Relaxed crystal structures

CeRu4As12 (Im-3), relaxed in r2SCAN:
{"group": "Im-3", "cell": {"a": 8.529}, "sites": [["Ce", "2a", 0, 0, 0], ["Ru", "8c", 0.25, 0.25, 0.25], ["As", "24g", 0, 0.1493, 0.3489]]}
